Relaxed structures from a DFT study of these cases:
- HfCl4 adsorbed on a full inhibitor layer of trichloro(propyl)silane (bound by Si(nPr)Cl3 + H* → SiC3H7Cl2* + HCl; 2.6 per nm²) on amorphous Si3N4 with 4.3 NH2 and 4.3 NH per nm²
- the reaction N-H* + HfCl4 → N-HfCl3* + HCl at a full inhibitor layer of trichloro(propyl)silane (bound by Si(nPr)Cl3 + H* → SiC3H7Cl2* + HCl; 2.6 per nm²) on amorphous Si3N4 with 4.3 NH2 and 4.3 NH per nm²
- the reaction N-[C3H7Cl2Si]* + HfCl4 → N-HfCl3* + [C3H7Cl2Si]Cl at a full inhibitor layer of trichloro(propyl)silane (bound by Si(nPr)Cl3 + H* → SiC3H7Cl2* + HCl; 2.6 per nm²) on amorphous Si3N4 with 4.3 NH2 and 4.3 NH per nm²
- HfCl4 adsorbed on a full inhibitor layer of trichloro(propyl)silane (bound by Si(nPr)Cl3 + H* → SiC3H7Cl2* + HCl; 2.6 per nm²), less one molecule per cell, on amorphous Si3N4 with 4.3 NH2 and 4.3 NH per nm²
- the reaction N-[C3H7Cl2Si]* + HfCl4 → N-HfCl3* + [C3H7Cl2Si]Cl at a full inhibitor layer of trichloro(propyl)silane (bound by Si(nPr)Cl3 + H* → SiC3H7Cl2* + HCl; 2.6 per nm²), less one molecule per cell, on amorphous Si3N4 with 4.3 NH2 and 4.3 NH per nm²
- the reaction N-H* + HfCl4 → N-HfCl3* + HCl at a full inhibitor layer of trichloro(propyl)silane (bound by Si(nPr)Cl3 + H* → SiC3H7Cl2* + HCl; 2.6 per nm²), less one molecule per cell, on amorphous Si3N4 with 4.3 NH2 and 4.3 NH per nm²

They can include metastable forms and reference structures, such as a clean host or a free molecule. Learned potentials proposed many of the starting structures, and made any amorphous part.

A slab (C6Cl4H40N46Si33), relaxed in r2SCAN+rVV10 with the first 39 atoms held:
129
Lattice="10.7284 0 0 0.5929 10.8538 0 0 0 27.5" pbc="T T F"
H 2.188 4.547 6
H 5.754 2.33 6.18
H 10.494 4.261 6.169
H 3.997 7.335 6.398
H 6.981 8.052 6.417
H 3.483 2.948 6.589
H 6.258 10.457 6.727
H 5.228 4.859 6.786
Si 1.007 4.577 6.898
H 1.956 8.568 7.009
H 10.335 1.802 7.178
N 3.734 6.919 7.282
Si 5.192 1.868 7.478
N 3.711 2.662 7.536
N 8.811 6.255 7.483
H 2.967 10.382 7.474
N 5.474 0.144 7.553
H 8.732 0.884 7.605
H 11.187 8.916 7.608
N 0.959 6.191 7.706
Si 7.428 7.49 7.714
N 8.138 0.096 7.828
Si 4.791 5.75 7.882
Si 2.231 7.385 7.867
N 10.335 8.554 8.019
N 1.193 3.546 8.275
Si 10.277 6.88 8.401
N 3.258 10.443 8.433
Si 10.619 2.415 8.501
N 6.178 6.616 8.522
Si 6.697 0.455 8.707
N 6.376 2.136 8.839
Si 2.889 3.427 8.774
Si 9.291 9.658 8.783
Si 8.696 4.95 8.914
N 7.897 8.588 8.904
N 9.094 3.269 8.985
N 3.942 4.813 9.137
N 2.371 7.853 9.543
Si 2.265 0.795 9.618
N 0.542 1.142 9.561
Si 3.486 9.26 9.63
Si 7.495 3.031 9.837
N 9.798 5.962 9.786
N 7.273 4.741 9.889
N 3.082 2.262 9.998
N 4.979 8.624 10
Si 6.637 8.918 10.04
Si 6.425 6.201 10.219
N 7.098 10.533 10.343
N 9.638 10.527 10.313
Si 3.919 5.093 10.824
N 3.428 10.558 10.812
Si 10.522 0.27 10.887
Si 1.965 7.059 11.089
N 7.031 7.595 11.107
N 5.011 6.281 11.249
N 2.29 5.34 11.254
Si 10.032 5.739 11.447
N 7.776 2.464 11.459
Si 8.419 10.343 11.51
Si 3.645 2.448 11.628
N 4.63 3.794 11.625
Si 4.704 7.942 11.618
N 0.968 9.671 11.567
N 11.109 7.055 11.742
N 10.526 4.11 11.821
N 3.029 7.989 12.131
N 4.733 1.269 12.242
N 10.471 1.344 12.271
Si 9.435 2.772 12.276
Si 4.376 10.703 12.276
Si 1.463 4.265 12.393
Si 10.629 8.576 12.371
N 8.962 8.868 12.366
Si 6.441 1.765 12.535
H 5.006 4.048 12.533
N 8.711 6.019 12.499
N 2.213 2.692 12.58
Si 7.918 7.513 12.554
N 5.247 9.272 12.602
Si 2.145 9.368 12.798
N 7.371 0.382 12.895
Si 1.256 1.399 13.234
H 8.647 5.383 13.285
N 2.921 10.823 13.314
H 5.794 9.131 13.446
H 7.89 10.698 13.747
N 0.863 8.764 13.846
N 6.262 2.846 13.88
N 9.027 3.214 13.907
N 1.603 5.018 13.925
H 7.091 3.447 13.957
H 1.317 5.984 14.012
N 7.054 7.665 14.046
H 6.405 6.928 14.292
H 9.836 3.605 14.38
H 8.687 2.461 14.495
H 1.343 4.494 14.748
N 0.793 1.832 14.837
H 7.641 7.859 14.85
H 3.302 3.22 15.011
H 3.504 8.105 15.037
H 10.704 1.358 15.202
Si 5.576 2.526 15.405
H 1.542 1.724 15.511
Si 0.563 8.73 15.487
Cl 5.217 0.494 15.626
H 4.242 4.504 15.711
C 4.021 3.432 15.811
H 2.749 6.864 16.003
Cl 10.299 6.968 15.987
Cl 9.907 10.19 16.045
C 3.18 7.87 16.057
H 2.486 9.9 16.398
C 2.105 8.876 16.499
H 5.134 7.131 16.659
Cl 6.999 3.032 16.822
H 1.38 3.759 16.806
C 4.389 7.861 16.984
H 4.869 8.841 17.012
C 3.432 3.142 17.195
H 3.189 2.076 17.273
H 2.415 5.045 17.431
C 2.194 3.977 17.503
H 1.853 8.733 17.555
H 4.193 3.328 17.959
H 4.098 7.603 18.005
H 1.824 3.78 18.511

A slab (C6Cl7H39HfN46Si33), relaxed in r2SCAN+rVV10 with the first 39 atoms held:
132
Lattice="10.7284 0 0 0.5929 10.8538 0 0 0 27.5" pbc="T T F"
H 2.188 4.547 6
H 5.754 2.33 6.18
H 10.494 4.261 6.169
H 3.997 7.335 6.398
H 6.981 8.052 6.417
H 3.483 2.948 6.589
H 6.258 10.457 6.727
H 5.228 4.859 6.786
Si 1.007 4.577 6.898
H 1.956 8.568 7.009
H 10.335 1.802 7.178
N 3.734 6.919 7.282
Si 5.192 1.868 7.478
N 3.711 2.662 7.536
N 8.811 6.255 7.483
H 2.967 10.382 7.474
N 5.474 0.144 7.553
H 8.732 0.884 7.605
H 11.187 8.916 7.608
N 0.959 6.191 7.706
Si 7.428 7.49 7.714
N 8.138 0.096 7.828
Si 4.791 5.75 7.882
Si 2.231 7.385 7.867
N 10.335 8.554 8.019
N 1.193 3.546 8.275
Si 10.277 6.88 8.401
N 3.258 10.443 8.433
Si 10.619 2.415 8.501
N 6.178 6.616 8.522
Si 6.697 0.455 8.707
N 6.376 2.136 8.839
Si 2.889 3.427 8.774
Si 9.291 9.658 8.783
Si 8.696 4.95 8.914
N 7.897 8.588 8.904
N 9.094 3.269 8.985
N 3.942 4.813 9.137
N 2.371 7.853 9.543
Si 2.273 0.799 9.614
N 0.553 1.153 9.562
Si 3.481 9.259 9.635
N 9.779 5.983 9.79
Si 7.49 3.032 9.854
N 7.275 4.747 9.895
N 3.097 2.264 9.992
N 4.978 8.621 9.99
Si 6.626 8.926 10.023
Si 6.418 6.204 10.224
N 7.1 10.533 10.336
N 9.651 10.558 10.286
Si 3.929 5.075 10.831
N 3.426 10.564 10.806
Si 10.533 0.28 10.885
Si 1.991 7.047 11.094
N 6.981 7.627 11.147
N 5.008 6.273 11.244
N 2.307 5.324 11.286
Si 10.022 5.75 11.444
N 7.762 2.485 11.494
N 0.981 9.671 11.548
Si 8.436 10.325 11.469
Si 3.647 2.443 11.625
N 4.648 3.783 11.646
Si 4.74 7.941 11.626
N 0.406 7.031 11.749
N 10.499 4.121 11.792
N 3.048 8.006 12.108
N 4.734 1.256 12.215
N 10.461 1.349 12.273
Si 9.433 2.777 12.283
Si 10.665 8.564 12.345
N 9.014 8.853 12.263
Si 4.355 10.705 12.277
Si 1.426 4.237 12.384
N 8.698 6.036 12.511
Si 6.432 1.725 12.556
N 2.2 2.685 12.552
H 4.979 4.056 12.567
Si 7.948 7.549 12.551
N 5.193 9.264 12.66
Si 2.152 9.363 12.789
N 7.273 0.263 12.855
H 6.077 9.388 13.127
Si 1.257 1.39 13.258
H 8.63 5.414 13.308
N 2.904 10.823 13.302
H 7.725 0.075 13.74
N 0.873 8.756 13.834
N 9.101 3.203 13.937
N 6.303 2.651 14.014
N 1.3 4.8 14.007
H 7.112 3.272 14.133
N 7.275 7.839 14.128
H 0.983 5.749 14.166
H 9.839 3.801 14.305
H 7.809 8.638 14.496
H 8.966 2.432 14.582
H 2.105 4.622 14.594
N 0.862 1.604 14.912
Cl 4.071 6.724 15.048
H 0.498 2.503 15.193
Cl 4.792 0.285 15.356
H 1.656 1.39 15.504
Si 5.651 2.158 15.515
Si 0.523 8.858 15.465
Hf 6.259 7.156 15.688
Cl 9.561 10.078 15.74
H 2.58 10.022 15.867
Cl 4.07 3.358 16.102
Cl 10.536 7.043 16.183
Cl 7.337 5.187 16.26
C 1.922 9.443 16.525
H 7.403 1.025 16.635
H 2.491 8.551 16.814
C 6.881 1.955 16.886
H 7.636 2.742 16.866
H 0.349 0.259 17.471
Cl 6.436 8.594 17.496
H 2.811 0.542 17.844
C 1.559 10.26 17.768
H 5.461 1.103 18.278
C 6.287 1.822 18.29
H 0.945 9.655 18.442
C 2.803 10.754 18.496
H 5.855 2.779 18.595
H 3.438 9.92 18.804
H 7.743 0.397 19.021
C 7.336 1.371 19.299
H 8.168 2.078 19.34
H 1.95 0.476 19.386
H 6.916 1.288 20.303

A slab (C6Cl4H40N46Si33), relaxed in r2SCAN+rVV10 with the first 39 atoms held:
129
Lattice="10.7284 0 0 0.5929 10.8538 0 0 0 27.5" pbc="T T F"
H 2.188 4.547 6
H 5.754 2.33 6.18
H 10.494 4.261 6.169
H 3.997 7.335 6.398
H 6.981 8.052 6.417
H 3.483 2.948 6.589
H 6.258 10.457 6.727
H 5.228 4.859 6.786
Si 1.007 4.577 6.898
H 1.956 8.568 7.009
H 10.335 1.802 7.178
N 3.734 6.919 7.282
Si 5.192 1.868 7.478
N 3.711 2.662 7.536
N 8.811 6.255 7.483
H 2.967 10.382 7.474
N 5.474 0.144 7.553
H 8.732 0.884 7.605
H 11.187 8.916 7.608
N 0.959 6.191 7.706
Si 7.428 7.49 7.714
N 8.138 0.096 7.828
Si 4.791 5.75 7.882
Si 2.231 7.385 7.867
N 10.335 8.554 8.019
N 1.193 3.546 8.275
Si 10.277 6.88 8.401
N 3.258 10.443 8.433
Si 10.619 2.415 8.501
N 6.178 6.616 8.522
Si 6.697 0.455 8.707
N 6.376 2.136 8.839
Si 2.889 3.427 8.774
Si 9.291 9.658 8.783
Si 8.696 4.95 8.914
N 7.897 8.588 8.904
N 9.094 3.269 8.985
N 3.942 4.813 9.137
N 2.371 7.853 9.543
Si 2.265 0.795 9.618
N 0.543 1.141 9.559
Si 3.486 9.26 9.63
Si 7.494 3.032 9.837
N 9.797 5.962 9.787
N 7.272 4.742 9.888
N 3.081 2.263 9.999
N 4.979 8.624 10.001
Si 6.638 8.917 10.041
Si 6.426 6.202 10.22
N 7.097 10.533 10.342
N 9.64 10.528 10.31
Si 3.92 5.093 10.825
N 3.426 10.557 10.811
Si 10.522 0.271 10.887
Si 1.966 7.058 11.09
N 7.034 7.594 11.107
N 5.012 6.282 11.248
N 2.29 5.339 11.257
Si 10.031 5.74 11.448
N 7.774 2.467 11.46
Si 8.42 10.343 11.506
Si 3.642 2.45 11.63
N 4.631 3.794 11.628
Si 4.704 7.942 11.619
N 0.97 9.672 11.567
N 11.11 7.055 11.74
N 10.524 4.111 11.824
N 3.029 7.989 12.133
N 4.732 1.269 12.238
N 10.47 1.346 12.27
Si 9.434 2.773 12.278
Si 4.377 10.703 12.273
Si 1.461 4.269 12.4
Si 10.632 8.575 12.37
N 8.967 8.87 12.362
Si 6.44 1.763 12.535
H 5.003 4.051 12.537
N 8.71 6.02 12.502
N 2.211 2.694 12.584
Si 7.921 7.517 12.555
N 5.25 9.273 12.596
Si 2.148 9.369 12.797
N 7.37 0.381 12.889
Si 1.254 1.398 13.235
H 8.651 5.389 13.292
N 2.923 10.825 13.312
H 5.789 9.133 13.446
H 7.905 10.702 13.745
N 0.867 8.761 13.848
N 6.257 2.828 13.892
N 9.025 3.208 13.911
N 1.596 5.024 13.931
H 7.085 3.427 13.982
H 1.324 5.993 14.025
N 7.073 7.688 14.052
H 6.453 6.942 14.339
H 9.831 3.602 14.385
H 8.689 2.451 14.496
N 0.787 1.813 14.841
H 1.355 4.5 14.76
H 7.659 7.947 14.838
H 3.293 3.188 14.992
H 10.678 1.361 15.189
Si 5.559 2.484 15.407
H 1.523 1.686 15.525
Si 0.524 8.839 15.481
Cl 5.204 0.451 15.618
H 4.231 4.459 15.717
C 4.002 3.389 15.804
H 2.645 9.888 15.905
Cl 9.743 10.236 15.872
Cl 10.366 7.067 16.116
C 2.02 9.213 16.505
H 2.58 8.271 16.579
Cl 6.972 2.981 16.839
H 1.348 3.735 16.782
H 3.125 2.031 17.239
C 3.389 3.093 17.176
H 2.399 5.013 17.394
C 2.163 3.949 17.477
H 1.297 10.774 17.801
C 1.793 9.802 17.899
H 4.143 3.254 17.953
H 3.811 10.574 18.103
H 1.79 3.765 18.486
H 1.104 9.169 18.468
C 3.1 9.963 18.666
H 3.571 8.992 18.839
H 2.94 10.437 19.636

A slab (C6Cl8H40HfN46Si33), relaxed in r2SCAN+rVV10 with the first 39 atoms held:
134
Lattice="10.7284 0 0 0.5929 10.8538 0 0 0 27.5" pbc="T T F"
H 2.188 4.547 6
H 5.754 2.33 6.18
H 10.494 4.261 6.169
H 3.997 7.335 6.398
H 6.981 8.052 6.417
H 3.483 2.948 6.589
H 6.258 10.457 6.727
H 5.228 4.859 6.786
Si 1.007 4.577 6.898
H 1.956 8.568 7.009
H 10.335 1.802 7.178
N 3.734 6.919 7.282
Si 5.192 1.868 7.478
N 3.711 2.662 7.536
N 8.811 6.255 7.483
H 2.967 10.382 7.474
N 5.474 0.144 7.553
H 8.732 0.884 7.605
H 11.187 8.916 7.608
N 0.959 6.191 7.706
Si 7.428 7.49 7.714
N 8.138 0.096 7.828
Si 4.791 5.75 7.882
Si 2.231 7.385 7.867
N 10.335 8.554 8.019
N 1.193 3.546 8.275
Si 10.277 6.88 8.401
N 3.258 10.443 8.433
Si 10.619 2.415 8.501
N 6.178 6.616 8.522
Si 6.697 0.455 8.707
N 6.376 2.136 8.839
Si 2.889 3.427 8.774
Si 9.291 9.658 8.783
Si 8.696 4.95 8.914
N 7.897 8.588 8.904
N 9.094 3.269 8.985
N 3.942 4.813 9.137
N 2.371 7.853 9.543
Si 2.259 0.788 9.625
N 0.54 1.14 9.559
Si 3.498 9.257 9.62
Si 7.487 3.036 9.844
N 9.791 5.965 9.778
N 7.278 4.749 9.895
N 3.069 2.262 10.008
N 4.985 8.626 10.006
Si 6.643 8.925 10.049
Si 6.433 6.213 10.221
N 7.108 10.535 10.343
N 9.64 10.534 10.307
Si 3.941 5.085 10.821
N 3.415 10.535 10.811
Si 10.511 0.286 10.894
Si 1.969 7.063 11.08
N 7.019 7.613 11.14
N 5.013 6.286 11.216
N 2.312 5.344 11.267
Si 10.007 5.762 11.435
N 7.756 2.487 11.477
Si 8.436 10.327 11.516
Si 3.649 2.463 11.633
N 4.659 3.791 11.623
Si 4.737 7.936 11.632
N 0.945 9.699 11.611
N 0.384 7.044 11.71
N 10.5 4.126 11.802
N 4.724 1.267 12.223
N 3.03 7.959 12.186
N 10.47 1.384 12.258
Si 9.402 2.784 12.283
Si 1.423 4.277 12.326
Si 4.366 10.71 12.272
Si 10.678 8.547 12.443
N 9.007 8.862 12.378
N 8.731 6.048 12.531
Si 6.427 1.759 12.55
N 2.218 2.759 12.599
H 4.94 4.083 12.557
Si 7.926 7.543 12.597
N 5.234 9.283 12.607
Si 2.135 9.415 12.803
N 7.367 0.374 12.881
Si 1.248 1.442 13.233
H 8.568 5.333 13.234
N 2.315 0.032 13.284
H 5.755 9.149 13.471
H 7.885 10.7 13.74
N 6.199 2.774 13.938
N 9.01 3.251 13.903
N 1.305 5.115 13.924
N 1.009 8.566 13.853
H 6.839 3.562 13.99
N 7.088 7.744 14.073
H 0.32 5.251 14.154
H 8.461 2.593 14.444
H 9.855 3.408 14.445
Cl 4.295 5.818 14.366
H 6.367 7.098 14.376
H 1.638 4.474 14.647
Hf 2.225 7.154 14.683
N 0.762 1.873 14.826
H 7.64 8.043 14.867
H 10.662 1.396 15.164
H 3.261 2.939 15.203
H 1.492 1.725 15.514
Si 5.59 2.336 15.48
Cl 5.465 0.276 15.584
Cl 3.553 8.735 15.851
Cl 9.587 10.492 15.867
C 3.953 2.977 16.054
H 4.096 4.038 16.273
Cl 1.045 6.414 16.604
Cl 7 2.98 16.845
H 3.056 1.253 17.015
H 1.417 3.215 17.204
C 3.379 2.265 17.286
Cl 8.388 7.914 17.514
H 0.748 0.306 17.71
Si 9.411 9.67 17.747
C 2.234 3.054 17.913
H 0.88 8.704 17.857
H 4.169 2.125 18.031
H 2.576 4.041 18.231
C 11.073 9.415 18.494
H 3.102 9.688 18.695
C 1.18 10.685 18.684
H 1.823 2.541 18.784
Cl 7.679 0.059 18.892
H 0.039 0.553 19.297
C 2.525 10.366 19.326
H 2.525 0.415 19.482
H 10.915 8.911 19.455
H 2.385 9.886 20.298

A slab (C3Cl5H33HfN46Si32), relaxed in r2SCAN+rVV10 with the first 39 atoms held:
120
Lattice="10.7284 0 0 0.5929 10.8538 0 0 0 27.5" pbc="T T F"
H 2.188 4.547 6
H 5.754 2.33 6.18
H 10.494 4.261 6.169
H 3.997 7.335 6.398
H 6.981 8.052 6.417
H 3.483 2.948 6.589
H 6.258 10.457 6.727
H 5.228 4.859 6.786
Si 1.007 4.577 6.898
H 1.956 8.568 7.009
H 10.335 1.802 7.178
N 3.734 6.919 7.282
Si 5.192 1.868 7.478
N 3.711 2.662 7.536
N 8.811 6.255 7.483
H 2.967 10.382 7.474
N 5.474 0.144 7.553
H 8.732 0.884 7.605
H 11.187 8.916 7.608
N 0.959 6.191 7.706
Si 7.428 7.49 7.714
N 8.138 0.096 7.828
Si 4.791 5.75 7.882
Si 2.231 7.385 7.867
N 10.335 8.554 8.019
N 1.193 3.546 8.275
Si 10.277 6.88 8.401
N 3.258 10.443 8.433
Si 10.619 2.415 8.501
N 6.178 6.616 8.522
Si 6.697 0.455 8.707
N 6.376 2.136 8.839
Si 2.889 3.427 8.774
Si 9.291 9.658 8.783
Si 8.696 4.95 8.914
N 7.897 8.588 8.904
N 9.094 3.269 8.985
N 3.942 4.813 9.137
N 2.371 7.853 9.543
Si 2.259 0.79 9.624
N 0.54 1.138 9.556
Si 3.498 9.258 9.621
Si 7.487 3.036 9.844
N 9.792 5.965 9.777
N 7.278 4.749 9.894
N 3.064 2.267 10.015
N 4.986 8.626 10.005
Si 6.644 8.925 10.049
Si 6.432 6.213 10.22
N 7.11 10.535 10.343
N 9.643 10.526 10.309
Si 3.94 5.085 10.824
N 3.417 10.538 10.808
Si 10.514 0.284 10.893
Si 1.973 7.066 11.084
N 7.022 7.61 11.136
N 5.013 6.287 11.218
N 2.316 5.347 11.279
Si 10.014 5.763 11.433
N 7.757 2.49 11.476
Si 8.439 10.325 11.517
Si 3.647 2.464 11.641
N 4.658 3.792 11.63
Si 4.737 7.938 11.629
N 0.948 9.701 11.619
N 0.386 7.049 11.708
N 10.509 4.127 11.798
N 4.727 1.267 12.225
N 3.034 7.966 12.18
N 10.472 1.388 12.25
Si 9.409 2.788 12.277
Si 1.426 4.282 12.342
Si 4.37 10.71 12.269
Si 10.678 8.547 12.448
N 9.003 8.859 12.387
N 8.743 6.05 12.534
Si 6.433 1.762 12.551
N 2.217 2.76 12.617
H 4.921 4.091 12.568
Si 7.924 7.535 12.595
N 5.246 9.285 12.6
Si 2.138 9.41 12.812
N 7.381 0.381 12.881
Si 1.246 1.433 13.234
H 8.564 5.322 13.22
N 2.321 0.03 13.283
H 5.726 9.149 13.485
H 7.879 10.694 13.73
N 6.206 2.764 13.95
N 9.014 3.267 13.892
N 1.284 5.119 13.943
N 1.005 8.569 13.86
H 6.812 3.579 13.99
H 0.295 5.264 14.148
N 7.061 7.703 14.065
H 6.309 7.066 14.312
H 8.442 2.63 14.433
H 9.853 3.422 14.443
Cl 4.246 5.774 14.398
H 1.601 4.476 14.672
Hf 2.204 7.159 14.731
N 0.725 1.815 14.829
H 7.61 7.917 14.887
H 10.588 1.367 15.107
H 3.294 2.854 15.242
H 1.415 1.613 15.543
Si 5.635 2.297 15.499
Cl 5.596 0.229 15.593
Cl 3.614 8.735 15.787
C 3.99 2.892 16.09
H 4.118 3.954 16.32
Cl 1.006 6.507 16.65
Cl 7.057 2.935 16.856
H 3.135 1.139 17.03
H 1.46 3.073 17.236
C 3.435 2.153 17.314
C 2.27 2.906 17.95
H 4.227 2.026 18.059
H 2.592 3.888 18.302
H 1.86 2.359 18.801
